Relaxed structures: Pm-3n V3Sb(100) on Fm-3m YSb(100)

4 cells of V3Sb(100) on 5 of YSb(100), with [001] along [01-3]; the film is strained by −0.1% and −0.1% in the plane and +0.2% along its normal. The learned potential PET-MAD placed the film on the substrate, for up to three pairs of terminations. DFT then relaxed up to 6 Å on each side of the interface, with the rest of the substrate held and the rest of the film rigid, and the same atoms of each slab alone.

The interface (40 Sb, 60 V and 20 Y atoms), relaxed in r2SCAN+rVV10:
120
Lattice="4.3787 8.7574 0 -8.7574 4.3787 0 0 0 35.84" pbc="T T F"
Sb -0.003 0.008 6.654
Sb -4.381 4.386 6.654
Sb -0.003 4.386 6.654
Sb -4.381 8.765 6.654
Sb -0.003 8.765 6.654
Y -2.193 2.198 6.903
Y -6.572 6.577 6.903
Y -2.193 6.577 6.903
Y 2.186 6.577 6.903
Y -2.193 10.955 6.903
Y 0.001 0.006 9.812
Y -4.378 4.385 9.812
Y 0.001 4.385 9.812
Y -4.378 8.764 9.812
Y 0.001 8.764 9.812
Sb -2.191 2.196 9.892
Sb -6.569 6.575 9.892
Sb -2.191 6.575 9.892
Sb 2.188 6.575 9.892
Sb -2.191 10.953 9.892
Y -6.584 6.559 12.815
Sb 0.002 4.388 12.93
Sb -4.385 8.759 12.912
Sb 0.019 8.768 12.885
Y -2.226 10.977 12.912
Y -2.189 2.208 12.998
Sb -4.359 4.381 12.958
Y -2.176 6.557 12.999
Y 2.198 6.574 12.986
Sb 4.323 8.779 13.036
Sb -6.513 6.574 15.7
Y -0.246 8.836 15.854
Sb -2.298 11.056 15.889
Y 0.239 4.395 15.992
Y -4.304 8.666 15.986
Y -4.443 4.4 16.09
Sb -2.072 6.484 16.211
Y 0.05 0.183 16.313
Sb -2.301 2.26 16.567
Sb 2.256 6.627 16.585
V -3.795 10.705 18.133
V -1.672 4.484 18.171
V -6.129 6.497 18.209
V 1.067 8.953 18.235
V -1.394 7.211 19.013
Sb -1.317 10.007 19.11
V -3.526 2.957 19.225
Sb 0.683 3.614 19.183
Sb -3.77 5.734 19.218
V 0.75 6.379 19.162
V -5.771 9.48 19.191
V -1.443 1.844 19.265
V -5.913 4.028 19.306
V -3.649 8.486 19.296
V -7.899 5.215 19.425
Sb 3.143 7.867 19.391
V -1.498 4.618 20.428
V 0.824 8.952 20.442
V -5.895 6.799 20.509
V -3.495 11.102 20.457
Sb -0.365 6.796 21.65
Sb -2.514 2.406 21.714
V 0.233 2.428 21.694
V -4.155 4.601 21.694
V 1.267 4.587 21.701
V -3.105 6.764 21.705
V 2.382 6.782 21.749
Sb -4.741 8.98 21.715
V -1.976 9.003 21.672
V -0.875 11.104 21.675
Sb -6.883 4.562 21.774
V 3.507 8.975 21.769
V -1.432 4.611 22.939
V -5.81 6.776 22.947
V 0.764 8.958 22.95
V -3.624 11.126 22.956
V -1.428 1.857 24.156
V -3.617 2.95 24.157
Sb 0.761 3.498 24.157
V -5.807 4.046 24.156
V -7.996 5.14 24.157
Sb -3.617 5.687 24.157
V 0.761 6.235 24.156
V -1.428 7.329 24.157
Sb 2.951 7.877 24.157
V -3.617 8.425 24.156
V -5.806 9.518 24.157
Sb -1.428 10.066 24.157
V -1.431 4.589 25.388
V -5.81 6.778 25.388
V 0.758 8.968 25.388
V -3.62 11.157 25.388
Sb -2.526 2.4 26.515
Sb -6.904 4.59 26.515
Sb -0.336 6.779 26.515
Sb -4.715 8.968 26.515
V 0.217 2.412 26.652
V -4.162 4.601 26.652
V 1.299 4.58 26.666
V -3.079 6.769 26.666
V 2.406 6.79 26.652
V -1.973 8.98 26.652
V 3.489 8.959 26.666
V -0.89 11.148 26.666
V -1.434 4.59 27.896
V -5.813 6.779 27.896
V 0.755 8.968 27.896
V -3.623 11.158 27.896
V -1.482 1.855 28.85
V -3.588 2.91 28.851
V -5.86 4.045 28.85
V -7.966 5.099 28.851
V 0.708 6.234 28.85
V -1.398 7.289 28.851
V -3.671 8.423 28.85
V -5.777 9.478 28.851
Sb 0.748 3.481 29.248
Sb -3.631 5.67 29.248
Sb 2.937 7.86 29.248
Sb -1.442 10.049 29.248

The strained slab of Pm-3n V3Sb(100) alone (20 Sb and 60 V atoms), relaxed in r2SCAN+rVV10:
80
Lattice="4.3787 8.7574 0 -8.7574 4.3787 0 0 0 25.6" pbc="T T F"
V -0.977 5.514 7.18
V -6.282 5.853 7.179
V 0.286 8.041 7.179
V -3.169 12.078 7.182
Sb 0.75 3.495 8.085
Sb -3.628 5.684 8.084
Sb 2.939 7.874 8.085
Sb -1.438 10.063 8.084
V -1.559 1.914 8.442
V -3.506 2.888 8.442
V -3.744 8.479 8.443
V -5.701 9.457 8.443
V -5.768 4.019 8.535
V -8.055 5.162 8.536
V 0.799 6.208 8.536
V -1.487 7.351 8.537
V -1.457 4.552 9.433
V -5.796 6.82 9.431
V 0.771 9.009 9.432
V -3.647 11.12 9.431
V 0.227 2.452 10.734
V 1.278 4.54 10.733
V -4.147 4.638 10.733
V -3.107 6.732 10.733
V 2.422 6.827 10.733
V 3.46 8.922 10.734
V -1.963 9.02 10.734
V -0.911 11.108 10.733
Sb -2.532 2.402 10.868
Sb -6.911 4.591 10.858
Sb -0.343 6.78 10.859
Sb -4.721 8.97 10.867
V -1.434 4.598 12.02
V -5.819 6.774 12.019
V 0.749 8.963 12.019
V -3.623 11.166 12.019
V -1.436 1.857 13.239
V -3.625 2.95 13.24
Sb 0.753 3.498 13.239
V -5.815 4.046 13.239
V -8.004 5.14 13.24
Sb -3.626 5.688 13.239
V 0.753 6.235 13.239
V -1.436 7.329 13.24
Sb 2.942 7.877 13.239
V -3.626 8.425 13.239
V -5.815 9.518 13.24
Sb -1.436 10.066 13.239
V -1.439 4.589 14.471
V -5.818 6.779 14.471
V 0.75 8.968 14.471
V -3.629 11.157 14.471
Sb -2.534 2.401 15.598
Sb -6.912 4.59 15.598
Sb -0.344 6.779 15.598
Sb -4.723 8.969 15.598
V 0.208 2.412 15.735
V -4.17 4.601 15.735
V 1.291 4.58 15.749
V -3.087 6.769 15.749
V 2.398 6.791 15.735
V -1.981 8.98 15.735
V 3.481 8.959 15.749
V -0.898 11.148 15.749
V -1.442 4.59 16.979
V -5.821 6.779 16.979
V 0.747 8.969 16.979
V -3.631 11.158 16.979
V -1.49 1.855 17.933
V -3.596 2.91 17.934
V -5.868 4.045 17.933
V -7.975 5.1 17.934
V 0.7 6.234 17.933
V -1.407 7.289 17.934
V -3.679 8.424 17.933
V -5.785 9.478 17.934
Sb 0.739 3.481 18.331
Sb -3.639 5.671 18.331
Sb 2.929 7.86 18.331
Sb -1.45 10.049 18.331

The interface (40 Sb, 60 V and 20 Y atoms), relaxed in r2SCAN+rVV10:
120
Lattice="4.3787 8.7574 0 -8.7574 4.3787 0 0 0 35.84" pbc="T T F"
Sb -0.003 0.008 6.509
Sb -4.381 4.386 6.509
Sb -0.003 4.386 6.509
Sb -4.381 8.765 6.509
Sb -0.003 8.765 6.509
Y -2.193 2.198 6.758
Y -6.572 6.577 6.758
Y -2.193 6.577 6.758
Y 2.186 6.577 6.758
Y -2.193 10.955 6.758
Y 0.001 0.006 9.667
Sb -2.191 2.196 9.747
Y -4.378 4.385 9.667
Y 0.001 4.385 9.667
Sb -6.569 6.575 9.747
Sb -2.191 6.575 9.747
Sb 2.188 6.575 9.747
Y -4.378 8.764 9.667
Y 0.001 8.764 9.667
Sb -2.191 10.953 9.747
Sb -8.724 4.438 12.732
Sb -4.411 8.838 12.664
Y -2.165 2.222 12.832
Sb -4.352 4.401 12.77
Sb 0.004 4.431 12.838
Y -2.197 6.643 12.792
Y 2.144 6.671 12.818
Y -2.168 10.998 12.822
Y -6.541 6.596 12.864
Sb -0.014 8.833 12.858
Y -4.568 8.963 15.591
Y -8.619 4.437 15.75
Y -4.356 4.34 15.827
Sb -2.495 6.781 15.839
Y -0.005 4.655 15.928
Sb 2.151 6.9 15.88
Sb -2.286 10.898 15.948
Sb -1.988 2.212 15.984
Y -0.085 8.893 16.116
Sb -6.381 6.601 16.167
V -4.129 6.969 18.401
V -2.945 9.283 18.523
V 2.374 9.262 18.513
Sb -3.673 2.763 18.578
V -0.848 2.831 18.601
Sb -1.291 7.014 18.568
V 1.43 7.053 18.577
Sb -5.709 9.228 18.564
V -1.993 11.459 18.597
Sb -8.048 4.888 18.654
V -5.335 4.945 18.661
V 0.305 4.851 18.843
V -0.268 9.257 19.616
V -2.471 4.888 19.67
V -6.919 7.107 19.679
V -4.67 11.407 19.705
V -0.333 1.055 21.046
V -2.517 2.143 20.983
V -4.674 3.27 21.039
V -6.855 4.357 21.026
V 1.912 5.414 21.02
Sb -4.661 6.027 20.981
V -0.29 6.522 21.042
V -2.449 7.633 20.995
Sb 1.894 8.161 20.988
V -4.647 8.742 21.015
Sb -2.456 10.364 20.998
Sb -0.331 3.767 21.09
V -2.506 4.904 22.21
V -6.86 7.078 22.207
V -0.287 9.263 22.194
V -4.662 11.451 22.194
Sb -3.577 2.7 23.443
V -0.84 2.701 23.444
Sb -7.956 4.889 23.443
V -5.219 4.89 23.444
V 0.254 4.89 23.444
V -4.124 7.079 23.444
Sb -1.388 7.079 23.443
V 1.349 7.079 23.444
Sb -5.766 9.268 23.443
V -3.029 9.269 23.444
V 2.444 9.268 23.444
V -1.935 11.458 23.444
V -2.482 4.889 24.643
V -6.861 7.078 24.643
V -0.292 9.268 24.643
V -4.671 11.457 24.643
Sb -0.292 3.796 25.834
Sb -4.67 5.985 25.834
Sb 1.898 8.175 25.834
Sb -2.481 10.364 25.834
V -0.285 1.057 25.905
V -2.487 2.157 25.903
V -4.664 3.246 25.905
V -6.866 4.346 25.903
V 1.904 5.435 25.905
V -0.298 6.535 25.903
V -2.474 7.625 25.905
V -4.677 8.725 25.903
V -2.483 4.891 27.169
V -6.862 7.081 27.169
V -0.294 9.27 27.169
V -4.672 11.459 27.169
V -0.784 2.817 28.283
V 0.195 4.775 28.29
V -5.163 5.006 28.283
V -4.183 6.964 28.29
V 1.405 7.196 28.283
V 2.385 9.153 28.29
V -2.973 9.385 28.283
V -1.994 11.343 28.29
Sb -3.577 2.701 28.443
Sb -7.956 4.891 28.443
Sb -1.387 7.08 28.443
Sb -5.766 9.269 28.443
V -2.517 4.908 29.372
V -6.896 7.098 29.372
V -0.328 9.287 29.372
V -4.707 11.476 29.372

The strained slab of Pm-3n V3Sb(100) alone (20 Sb and 60 V atoms), relaxed in r2SCAN+rVV10:
80
Lattice="4.3787 8.7574 0 -8.7574 4.3787 0 0 0 25.6" pbc="T T F"
Sb -3.583 2.788 7.225
Sb -7.955 4.973 7.225
Sb -1.393 7.167 7.225
Sb -5.765 9.352 7.225
V -0.891 2.689 7.727
V -5.267 4.885 7.729
V 0.301 5.073 7.727
V 1.296 7.062 7.729
V -4.081 7.256 7.729
V -3.076 9.267 7.728
V 2.493 9.457 7.729
V -1.893 11.632 7.728
V -2.487 4.977 8.645
V -6.861 7.163 8.645
V -0.298 9.356 8.645
V -4.671 11.542 8.645
V -0.275 1.134 9.876
V -2.505 2.25 9.876
V -4.654 3.325 9.876
V -6.882 4.439 9.876
V 1.915 5.513 9.876
V -0.316 6.629 9.875
V -2.466 7.703 9.877
V -4.693 8.816 9.876
Sb -0.294 3.881 10.004
Sb -4.673 6.07 10.007
Sb 1.895 8.26 10.003
Sb -2.484 10.449 10.007
V -2.484 4.976 11.143
V -6.862 7.165 11.143
V -0.294 9.354 11.144
V -4.674 11.544 11.144
Sb -3.58 2.787 12.381
V -0.843 2.787 12.381
Sb -7.959 4.976 12.381
V -5.222 4.977 12.381
V 0.251 4.976 12.381
V -4.127 7.166 12.381
Sb -1.39 7.165 12.381
V 1.346 7.166 12.381
Sb -5.769 9.354 12.381
V -3.032 9.355 12.381
V 2.441 9.355 12.381
V -1.938 11.544 12.381
V -2.485 4.976 13.58
V -6.863 7.165 13.58
V -0.295 9.354 13.58
V -4.674 11.543 13.58
V -0.288 1.143 14.843
V -2.49 2.243 14.841
V -4.667 3.333 14.843
Sb -0.295 3.883 14.772
V -6.869 4.433 14.841
V 1.901 5.522 14.843
Sb -4.673 6.072 14.772
V -0.301 6.622 14.841
V -2.477 7.711 14.843
Sb 1.895 8.261 14.772
V -4.68 8.811 14.841
Sb -2.484 10.451 14.772
V -2.486 4.978 16.106
V -6.864 7.167 16.106
V -0.296 9.357 16.106
V -4.675 11.546 16.106
V -0.787 2.904 17.221
V 0.192 4.861 17.228
V -5.166 5.093 17.221
V -4.186 7.051 17.228
V 1.402 7.282 17.221
V 2.382 9.24 17.228
V -2.976 9.472 17.221
V -1.997 11.429 17.228
Sb -3.58 2.788 17.38
Sb -7.959 4.978 17.38
Sb -1.39 7.167 17.38
Sb -5.769 9.356 17.38
V -2.52 4.995 18.309
V -6.899 7.184 18.309
V -0.331 9.374 18.309
V -4.71 11.563 18.309
